Relaxed structures: P6/mmm LaZn5(10-10) on P63/mmc NiSb(0001)

4 cells of LaZn5(10-10) on 7 of NiSb(0001), with [1-213] along [1-100]; the film is strained by +3.5% and −0.8% in the plane and −1.1% along its normal. The learned potential PET-MAD placed the film on the substrate, for up to three pairs of terminations. DFT then relaxed up to 6 Å on each side of the interface, with the rest of the substrate held and the rest of the film rigid, and the same atoms of each slab alone.

The interface (12 La, 35 Ni, 35 Sb and 60 Zn atoms), relaxed in r2SCAN+rVV10:
142
Lattice="0 6.7807 0 -13.7019 -3.3903 0 0 0 38.4" pbc="T T F"
Sb -11.744 -2.263 6.943
Sb -9.787 1.128 6.943
Sb -5.872 1.128 6.943
Sb -1.957 1.128 6.943
Sb -7.829 4.518 6.943
Sb -3.914 4.518 6.943
Sb 0 4.518 6.943
Ni -11.743 -0.001 8.161
Ni -7.828 -0.001 8.161
Ni -3.913 -0.001 8.161
Ni -13.7 3.389 8.161
Ni -9.785 3.389 8.161
Ni -5.87 3.389 8.161
Ni -1.955 3.389 8.161
Sb -13.7 -1.13 9.355
Sb -9.785 -1.13 9.355
Sb -5.87 -1.13 9.355
Sb -11.742 2.261 9.355
Sb -7.827 2.261 9.355
Sb -3.912 2.261 9.355
Sb -1.955 5.651 9.355
Ni -11.746 -0.001 10.701
Ni -7.831 -0.001 10.701
Ni -3.916 -0.001 10.701
Ni -9.788 3.389 10.701
Ni -5.874 3.389 10.701
Ni -1.959 3.389 10.701
Ni -0.001 6.779 10.701
Sb -11.745 -2.26 11.947
Sb -9.787 1.13 11.947
Sb -5.872 1.13 11.947
Sb -1.957 1.13 11.947
Sb -7.83 4.52 11.947
Sb -3.915 4.52 11.947
Sb 0 4.52 11.947
Ni -11.745 0 13.222
Ni -7.83 0 13.222
Ni -3.915 0 13.222
Ni 0 0 13.222
Ni -9.787 3.39 13.222
Ni -5.872 3.39 13.222
Ni -1.957 3.39 13.222
Sb -9.783 -1.112 14.463
Sb -5.861 -1.123 14.489
Sb -0.025 2.239 14.503
Sb -11.787 2.265 14.462
Sb -7.8 2.261 14.488
Sb -3.897 2.26 14.517
Sb -1.958 5.644 14.575
Ni -11.767 0.03 15.728
Ni -7.803 0.001 15.713
Ni -9.764 3.398 15.675
Ni -5.867 3.386 15.735
Ni -3.944 0.049 15.775
Ni -1.912 3.342 15.85
Ni -0.018 6.72 15.886
Sb -11.721 -2.257 16.834
Sb -9.826 1.18 16.913
Sb -3.936 4.531 17.043
Sb -7.853 4.531 17.069
Sb -13.598 1.003 17.239
Sb -5.867 1.098 17.211
Sb -1.944 1.171 17.214
Ni -7.963 0.024 18.167
Ni -5.92 3.388 18.216
Ni -9.859 3.546 18.195
Ni -11.591 -0.205 18.345
Ni -3.839 -0.094 18.328
Ni -1.992 3.712 18.465
Ni -0.602 6.307 18.632
Zn -3.797 2.266 19.148
Zn -6.087 -1.152 19.25
Zn -12.423 -2.58 19.306
Zn -9.803 1.198 19.508
Zn -7.992 3.156 19.743
Zn -9.136 -1.255 19.928
Zn -12.366 1.62 19.943
Zn -0.464 2.478 19.992
Zn -3.785 4.832 20.034
Zn -2.182 0.478 20.194
Zn -7.352 0.759 20.389
Zn -10.473 3.404 20.538
Zn -1.241 4.867 20.54
Zn -5.642 3.055 20.561
Zn -11.569 -0.779 20.813
Zn -4.705 0.499 20.765
La -13.319 -3.143 22.297
Zn -2.986 -0.659 22.414
Zn -13.316 0.304 22.355
La -2.958 2.78 22.355
Zn -9.761 -2.143 22.486
La -6.465 -1.486 22.466
Zn -6.47 1.855 22.496
La -9.792 1.149 22.552
Zn -11.621 -1.014 23.916
Zn -4.676 0.653 23.937
Zn -8.126 3.243 23.998
Zn -1.273 4.913 23.956
Zn -8.989 -1.228 24.748
Zn -2.138 0.467 24.748
Zn -7.274 0.888 24.745
Zn -12.414 1.314 24.748
Zn -0.423 2.583 24.745
Zn -5.563 3.01 24.748
Zn -10.7 3.431 24.745
Zn -3.849 5.126 24.745
Zn -13.272 -3.137 25.536
Zn -6.421 -1.442 25.536
Zn -9.847 1.101 25.536
Zn -2.996 2.796 25.536
La -11.558 -1.018 27.027
Zn -8.135 -0.17 27.012
La -4.707 0.678 27.027
Zn -1.284 1.525 27.012
Zn -11.56 2.372 27.012
La -8.132 3.22 27.027
Zn -4.709 4.067 27.012
La -1.282 4.916 27.027
Zn -13.273 -3.135 28.507
Zn -6.422 -1.44 28.507
Zn -9.848 1.103 28.507
Zn -2.997 2.798 28.507
Zn -8.965 -1.201 29.306
Zn -2.114 0.495 29.306
Zn -7.309 0.857 29.319
Zn -12.39 1.342 29.306
Zn -0.458 2.552 29.319
Zn -5.539 3.037 29.306
Zn -10.735 3.399 29.319
Zn -3.884 5.095 29.319
Zn -11.56 -1.015 30.101
Zn -4.709 0.68 30.101
Zn -8.134 3.223 30.101
Zn -1.283 4.918 30.101
Zn -9.847 -2.291 31.5
Zn -2.996 -0.596 31.5
Zn -13.272 0.252 31.5
Zn -6.421 1.947 31.5
La -13.272 -3.136 31.576
La -6.421 -1.441 31.576
La -9.846 1.101 31.576
La -2.995 2.797 31.576

The strained slab of P6/mmm LaZn5(10-10) alone (12 La and 60 Zn atoms), relaxed in r2SCAN+rVV10:
72
Lattice="0 6.7807 0 -13.7019 -3.3903 0 0 0 25.6" pbc="T T F"
Zn -13.268 -3.134 6.747
Zn -6.417 -1.44 6.746
Zn -9.843 1.104 6.746
Zn -2.993 2.796 6.747
Zn -8.977 -1.203 7.437
Zn -2.125 0.491 7.436
Zn -7.282 0.868 7.437
Zn -12.401 1.341 7.437
Zn -0.432 2.562 7.437
Zn -5.552 3.033 7.436
Zn -10.707 3.412 7.436
Zn -3.857 5.104 7.437
Zn -11.555 -1.014 7.515
Zn -4.704 0.679 7.509
Zn -8.129 3.223 7.513
Zn -1.278 4.917 7.529
La -13.267 -3.134 9.712
Zn -9.841 -2.286 9.661
La -6.417 -1.439 9.711
Zn -2.991 -0.591 9.66
Zn -13.267 0.257 9.66
La -9.841 1.104 9.711
Zn -6.417 1.951 9.661
La -2.993 2.798 9.712
Zn -11.555 -1.015 11.191
Zn -4.704 0.679 11.192
Zn -8.129 3.223 11.193
Zn -1.278 4.918 11.191
Zn -8.985 -1.225 11.992
Zn -2.134 0.47 11.992
Zn -7.271 0.891 11.989
Zn -12.411 1.318 11.992
Zn -0.42 2.587 11.989
Zn -5.56 3.013 11.992
Zn -10.697 3.434 11.989
Zn -3.846 5.129 11.989
Zn -13.269 -3.134 12.78
Zn -6.418 -1.439 12.78
Zn -9.843 1.104 12.78
Zn -2.993 2.799 12.78
La -11.555 -1.014 14.27
Zn -8.131 -0.167 14.256
La -4.704 0.681 14.27
Zn -1.28 1.528 14.256
Zn -11.557 2.376 14.256
La -8.129 3.224 14.27
Zn -4.706 4.071 14.256
La -1.278 4.919 14.27
Zn -13.27 -3.132 15.751
Zn -6.419 -1.437 15.751
Zn -9.844 1.106 15.751
Zn -2.994 2.801 15.751
Zn -8.962 -1.197 16.55
Zn -2.111 0.498 16.55
Zn -12.387 1.346 16.55
Zn -5.536 3.041 16.55
Zn -7.306 0.86 16.562
Zn -0.455 2.555 16.562
Zn -10.731 3.403 16.562
Zn -3.88 5.098 16.562
Zn -11.556 -1.012 17.345
Zn -4.706 0.683 17.345
Zn -8.131 3.226 17.345
Zn -1.28 4.921 17.345
Zn -9.843 -2.288 18.744
Zn -2.992 -0.593 18.744
Zn -13.269 0.255 18.744
Zn -6.418 1.95 18.744
La -13.268 -3.133 18.82
La -6.417 -1.438 18.82
La -9.843 1.105 18.82
La -2.992 2.8 18.82

The interface (12 La, 35 Ni, 35 Sb and 60 Zn atoms), relaxed in r2SCAN+rVV10:
142
Lattice="0 6.7807 0 -13.7019 -3.3903 0 0 0 38.4" pbc="T T F"
Sb -11.744 -2.263 6.756
Sb -9.787 1.128 6.756
Sb -5.872 1.128 6.756
Sb -1.957 1.128 6.756
Sb -7.829 4.518 6.756
Sb -3.914 4.518 6.756
Sb 0 4.518 6.756
Ni -11.743 -0.001 7.974
Ni -7.828 -0.001 7.974
Ni -3.913 -0.001 7.974
Ni -13.7 3.389 7.974
Ni -9.785 3.389 7.974
Ni -5.87 3.389 7.974
Ni -1.955 3.389 7.974
Sb -13.7 -1.13 9.168
Sb -9.785 -1.13 9.168
Sb -5.87 -1.13 9.168
Sb -11.742 2.261 9.168
Sb -7.827 2.261 9.168
Sb -3.912 2.261 9.168
Sb -1.955 5.651 9.168
Ni -11.746 -0.001 10.514
Ni -7.831 -0.001 10.514
Ni -3.916 -0.001 10.514
Ni -9.788 3.389 10.514
Ni -5.874 3.389 10.514
Ni -1.959 3.389 10.514
Ni -0.001 6.779 10.514
Sb -11.745 -2.26 11.76
Sb -9.787 1.13 11.76
Sb -5.872 1.13 11.76
Sb -1.957 1.13 11.76
Sb -7.83 4.52 11.76
Sb -3.915 4.52 11.76
Sb 0 4.52 11.76
Ni -11.745 0 13.036
Ni -7.83 0 13.036
Ni -3.915 0 13.036
Ni 0 0 13.036
Ni -9.787 3.39 13.036
Ni -5.872 3.39 13.036
Ni -1.957 3.39 13.036
Sb -9.795 -1.145 14.333
Sb -5.907 -1.095 14.266
Sb -11.752 2.245 14.308
Sb -7.883 2.216 14.326
Sb -3.875 2.297 14.287
Sb -1.932 5.657 14.323
Sb -0.03 2.272 14.37
Ni -5.941 3.442 15.426
Ni -3.872 0.076 15.525
Ni -0.021 0.011 15.584
Ni -11.8 0.071 15.603
Ni -9.785 3.29 15.614
Ni -7.926 -0.068 15.7
Ni -1.896 3.397 15.708
Sb -5.877 1.179 16.594
Sb -3.952 4.577 16.598
Sb -11.712 -2.316 16.719
Sb -13.661 1.334 17.037
Sb -9.961 0.919 17.144
Sb -7.801 4.495 17.054
Sb -2.244 1.205 17.193
Ni -5.725 3.393 17.924
Ni -9.489 3.103 18.142
Ni -13.666 -2.921 18.224
Ni -11.983 -0.315 18.242
Ni -6.496 -0.599 18.36
Ni -3.236 3.237 18.563
Ni -4.663 1.228 18.737
Zn -7.49 1.703 18.833
Zn -0.787 2.953 18.837
Zn -4.156 5.601 19.096
Zn -11.2 -2.578 19.29
La -9.084 -0.643 20.146
La -12.654 1.755 20.309
Zn -12.95 -1.549 20.419
La -2.404 0.981 20.536
Zn -9.272 2.767 20.497
Zn -2.401 4.329 20.537
Zn -5.854 0.165 20.578
La -5.78 3.494 20.584
Zn -7.636 1.413 22.05
Zn -10.994 4.05 21.979
Zn -0.679 3.151 22.066
Zn -4.102 5.64 22.087
Zn -10.185 1.625 22.688
Zn -13.53 -2.601 22.805
Zn -6.709 -0.909 22.808
Zn -11.847 -0.475 22.794
Zn -8.417 3.79 22.762
Zn -1.527 5.453 22.759
Zn -4.991 1.194 22.854
Zn -3.264 3.302 22.872
Zn -9.291 -0.676 23.46
Zn -12.699 1.843 23.529
Zn -2.403 0.978 23.636
Zn -5.859 3.535 23.635
Zn -10.987 0.573 25.134
La -7.562 1.42 25.134
Zn -4.136 2.268 25.134
La -0.712 3.115 25.134
La -10.988 3.963 25.134
Zn -7.561 4.811 25.134
La -4.137 5.658 25.134
Zn -0.71 6.506 25.134
Zn -9.276 -0.697 26.661
Zn -2.425 0.998 26.661
Zn -12.702 1.845 26.661
Zn -5.851 3.541 26.661
Zn -13.57 -2.614 27.408
Zn -6.719 -0.919 27.408
Zn -11.837 -0.479 27.408
Zn -4.986 1.216 27.408
Zn -10.145 1.624 27.408
Zn -3.294 3.319 27.408
Zn -8.411 3.758 27.408
Zn -1.56 5.454 27.408
Zn -7.57 1.418 28.192
Zn -0.719 3.113 28.192
Zn -10.995 3.96 28.192
Zn -4.144 5.656 28.192
Zn -12.705 -1.547 29.62
Zn -5.854 0.148 29.62
Zn -9.279 2.691 29.62
Zn -2.428 4.386 29.62
La -9.279 -0.701 29.787
La -2.428 0.994 29.787
La -12.705 1.841 29.787
La -5.854 3.537 29.787
Zn -7.567 1.418 31.412
Zn -0.716 3.114 31.412
Zn -10.993 3.961 31.412
Zn -4.142 5.656 31.412
Zn -13.593 -2.678 31.759
Zn -6.742 -0.983 31.759
Zn -11.813 -0.419 31.76
Zn -4.962 1.276 31.76
Zn -10.168 1.56 31.759
Zn -3.317 3.255 31.759
Zn -8.388 3.819 31.76
Zn -1.537 5.514 31.76

The strained slab of P6/mmm LaZn5(10-10) alone (12 La and 60 Zn atoms), relaxed in r2SCAN+rVV10:
72
Lattice="0 6.7807 0 -13.7019 -3.3903 0 0 0 25.6" pbc="T T F"
Zn -7.574 1.43 6.428
Zn -0.722 3.124 6.425
Zn -11 3.973 6.427
Zn -4.147 5.668 6.429
Zn -12.71 -1.524 7.818
Zn -5.859 0.171 7.817
Zn -9.285 2.714 7.818
Zn -2.432 4.41 7.818
La -9.302 -0.678 7.892
La -2.45 1.02 7.892
La -12.728 1.865 7.891
La -5.877 3.561 7.892
Zn -7.582 1.438 9.395
Zn -0.731 3.134 9.395
Zn -11.008 3.98 9.395
Zn -4.156 5.676 9.394
Zn -13.587 -2.597 10.101
Zn -6.736 -0.903 10.101
Zn -11.851 -0.449 10.103
Zn -5.001 1.246 10.102
Zn -10.162 1.64 10.101
Zn -3.311 3.336 10.1
Zn -8.426 3.789 10.103
Zn -1.575 5.484 10.103
Zn -9.291 -0.674 10.945
Zn -2.441 1.022 10.945
Zn -12.717 1.869 10.945
Zn -5.866 3.564 10.945
Zn -11.004 0.598 12.467
La -7.579 1.446 12.467
Zn -4.153 2.294 12.467
La -0.728 3.141 12.467
La -11.005 3.989 12.467
Zn -7.578 4.836 12.467
La -4.154 5.684 12.467
Zn -0.727 6.532 12.467
Zn -9.293 -0.672 13.994
Zn -2.442 1.024 13.994
Zn -12.719 1.871 13.994
Zn -5.868 3.566 13.994
Zn -13.587 -2.588 14.741
Zn -6.736 -0.893 14.741
Zn -11.854 -0.454 14.741
Zn -5.003 1.242 14.741
Zn -10.162 1.649 14.741
Zn -3.311 3.345 14.741
Zn -8.428 3.784 14.741
Zn -1.577 5.479 14.741
Zn -7.587 1.443 15.525
Zn -0.736 3.139 15.525
Zn -11.012 3.986 15.525
Zn -4.161 5.681 15.525
Zn -12.722 -1.521 16.953
Zn -5.871 0.174 16.953
Zn -9.296 2.717 16.953
Zn -2.445 4.412 16.953
La -9.296 -0.675 17.12
La -2.445 1.02 17.12
La -12.722 1.867 17.12
La -5.871 3.562 17.12
Zn -7.584 1.444 18.745
Zn -0.733 3.139 18.745
Zn -11.01 3.987 18.745
Zn -4.159 5.682 18.745
Zn -13.61 -2.653 19.092
Zn -6.759 -0.957 19.092
Zn -11.83 -0.393 19.093
Zn -4.979 1.302 19.093
Zn -10.185 1.585 19.092
Zn -3.334 3.281 19.092
Zn -8.405 3.845 19.093
Zn -1.554 5.54 19.093

The interface (12 La, 35 Ni, 35 Sb and 60 Zn atoms), relaxed in r2SCAN+rVV10:
142
Lattice="0 6.7807 0 -13.7019 -3.3903 0 0 0 38.4" pbc="T T F"
Sb -11.744 -2.263 6.626
Sb -9.787 1.128 6.626
Sb -5.872 1.128 6.626
Sb -1.957 1.128 6.626
Sb -7.829 4.518 6.626
Sb -3.914 4.518 6.626
Sb 0 4.518 6.626
Ni -11.743 -0.001 7.844
Ni -7.828 -0.001 7.844
Ni -3.913 -0.001 7.844
Ni -13.7 3.389 7.844
Ni -9.785 3.389 7.844
Ni -5.87 3.389 7.844
Ni -1.955 3.389 7.844
Sb -13.7 -1.13 9.037
Sb -9.785 -1.13 9.037
Sb -5.87 -1.13 9.037
Sb -11.742 2.261 9.037
Sb -7.827 2.261 9.037
Sb -3.912 2.261 9.037
Sb -1.955 5.651 9.037
Ni -11.746 -0.001 10.384
Ni -7.831 -0.001 10.384
Ni -3.916 -0.001 10.384
Ni -9.788 3.389 10.384
Ni -5.874 3.389 10.384
Ni -1.959 3.389 10.384
Ni -0.001 6.779 10.384
Sb -11.745 -2.26 11.63
Sb -9.787 1.13 11.63
Sb -5.872 1.13 11.63
Sb -1.957 1.13 11.63
Sb -7.83 4.52 11.63
Sb -3.915 4.52 11.63
Sb 0 4.52 11.63
Ni -11.745 0 12.905
Ni -7.83 0 12.905
Ni -3.915 0 12.905
Ni 0 0 12.905
Ni -9.787 3.39 12.905
Ni -5.872 3.39 12.905
Ni -1.957 3.39 12.905
Sb 0.001 2.255 14.134
Sb -1.969 5.638 14.148
Sb -5.91 -1.098 14.202
Sb -11.736 2.22 14.179
Sb -7.811 2.244 14.227
Sb -3.921 2.309 14.179
Sb -9.745 -1.135 14.281
Ni -3.884 0.028 15.35
Ni -11.773 -0.015 15.413
Ni -1.912 3.391 15.37
Ni -0.056 6.725 15.364
Ni -9.787 3.217 15.49
Ni -5.871 3.542 15.541
Ni -7.848 0.003 15.648
Sb -11.811 -2.337 16.548
Sb -5.791 1.268 16.613
Sb -1.933 1.147 16.724
Sb -13.666 1.084 16.8
Sb -8.023 4.39 16.849
Sb -3.785 4.613 16.776
Sb -9.688 1.23 17.195
Ni -6.039 -1.186 17.498
Ni -3.951 0.119 17.828
Ni -1.951 3.376 17.839
Ni -11.519 -0.296 17.877
Ni -13.613 3.4 17.868
Ni -10.174 3.652 18.212
Ni -7.315 0.801 18.525
La -5.289 3.168 19.297
Zn -12.28 -2.012 19.541
La -8.893 -0.963 19.66
Zn -5.387 -0.295 19.708
La -12.292 1.486 19.71
Zn -8.681 2.431 19.676
La -1.946 0.504 19.854
Zn -1.986 3.932 20.043
Zn -7.04 1.114 21.131
Zn -10.447 3.585 21.093
Zn -0.17 2.683 21.305
Zn -3.813 5.155 21.327
Zn -13.041 -3.023 22.028
Zn -6.292 -1.28 22.008
Zn -11.368 -0.91 21.983
Zn -4.531 0.779 22.022
Zn -7.948 3.378 22.017
Zn -9.666 1.266 22.058
Zn -1.1 5.032 22.134
Zn -2.864 2.861 22.158
Zn -5.42 3.137 22.631
Zn -8.822 -1.085 22.777
Zn -12.236 1.397 22.837
Zn -1.984 0.555 22.924
La -7.112 1.024 24.318
La -10.537 3.556 24.308
Zn -7.096 4.398 24.331
Zn -10.497 0.192 24.351
Zn -3.738 1.862 24.379
La -0.262 2.695 24.378
La -3.707 5.223 24.391
Zn -0.243 6.077 24.37
Zn -8.829 -1.114 25.893
Zn -1.978 0.581 25.893
Zn -12.254 1.429 25.893
Zn -5.403 3.124 25.893
Zn -13.109 -3.021 26.683
Zn -6.258 -1.326 26.683
Zn -11.395 -0.905 26.679
Zn -4.544 0.79 26.679
Zn -9.684 1.217 26.683
Zn -2.833 2.912 26.683
Zn -7.97 3.333 26.679
Zn -1.118 5.028 26.679
Zn -7.117 1.002 27.431
Zn -0.267 2.697 27.431
Zn -10.543 3.545 27.431
Zn -3.692 5.24 27.431
La -8.826 -1.116 28.935
La -1.975 0.579 28.935
La -12.252 1.426 28.935
La -5.401 3.122 28.935
Zn -12.252 -1.965 28.964
Zn -5.401 -0.27 28.964
Zn -8.827 2.273 28.964
Zn -1.976 3.968 28.964
Zn -7.117 1.003 30.777
Zn -0.267 2.699 30.777
Zn -10.543 3.546 30.777
Zn -3.692 5.241 30.777
Zn -13.161 -3.08 31.108
Zn -6.31 -1.385 31.108
Zn -11.351 -0.849 31.111
Zn -4.5 0.847 31.111
Zn -9.735 1.158 31.108
Zn -2.884 2.853 31.108
Zn -7.925 3.389 31.111
Zn -1.074 5.085 31.111
Zn -8.833 -1.116 31.888
Zn -1.982 0.58 31.888
Zn -12.258 1.427 31.888
Zn -5.407 3.122 31.888

The strained slab of P6/mmm LaZn5(10-10) alone (12 La and 60 Zn atoms), relaxed in r2SCAN+rVV10:
72
Lattice="0 6.7807 0 -13.7019 -3.3903 0 0 0 25.6" pbc="T T F"
Zn -12.224 -1.95 6.793
La -8.814 -1.104 6.766
Zn -5.378 -0.26 6.79
La -1.96 0.59 6.768
La -12.223 1.437 6.769
Zn -8.816 2.276 6.792
La -5.374 3.129 6.766
Zn -1.965 3.971 6.792
Zn -7.094 1.012 8.184
Zn -0.242 2.709 8.183
Zn -10.518 3.557 8.192
Zn -3.669 5.25 8.19
Zn -13.115 -3.039 8.999
Zn -6.261 -1.343 9.002
Zn -11.352 -0.869 9.009
Zn -4.501 0.826 9.004
Zn -9.688 1.197 9.006
Zn -2.837 2.891 9.005
Zn -7.922 3.371 8.995
Zn -1.074 5.064 8.998
Zn -8.805 -1.107 9.831
Zn -1.956 0.587 9.833
Zn -12.233 1.438 9.834
Zn -5.381 3.132 9.83
Zn -10.519 0.164 11.32
La -7.093 1.013 11.285
Zn -3.67 1.859 11.32
La -0.243 2.707 11.284
La -10.518 3.555 11.287
Zn -7.094 4.403 11.319
La -3.668 5.249 11.287
Zn -0.243 6.098 11.319
Zn -8.807 -1.106 12.83
Zn -1.956 0.589 12.83
Zn -12.233 1.437 12.83
Zn -5.382 3.132 12.83
Zn -13.088 -3.013 13.62
Zn -6.237 -1.318 13.62
Zn -11.374 -0.897 13.616
Zn -4.523 0.798 13.616
Zn -9.663 1.225 13.62
Zn -2.812 2.92 13.62
Zn -7.948 3.341 13.616
Zn -1.097 5.036 13.616
Zn -7.096 1.01 14.368
Zn -0.245 2.705 14.368
Zn -10.522 3.553 14.368
Zn -3.671 5.248 14.368
Zn -12.231 -1.957 15.901
La -8.805 -1.108 15.872
Zn -5.38 -0.262 15.901
La -1.954 0.587 15.872
La -12.23 1.434 15.872
Zn -8.806 2.281 15.901
La -5.379 3.13 15.872
Zn -1.955 3.976 15.901
Zn -7.096 1.011 17.714
Zn -0.245 2.707 17.714
Zn -10.522 3.554 17.714
Zn -3.671 5.249 17.714
Zn -13.139 -3.072 18.045
Zn -6.289 -1.377 18.045
Zn -11.33 -0.841 18.047
Zn -4.479 0.855 18.047
Zn -9.714 1.166 18.045
Zn -2.863 2.861 18.045
Zn -7.904 3.397 18.047
Zn -1.053 5.093 18.047
Zn -8.812 -1.108 18.824
Zn -1.961 0.588 18.824
Zn -12.237 1.435 18.824
Zn -5.386 3.13 18.824
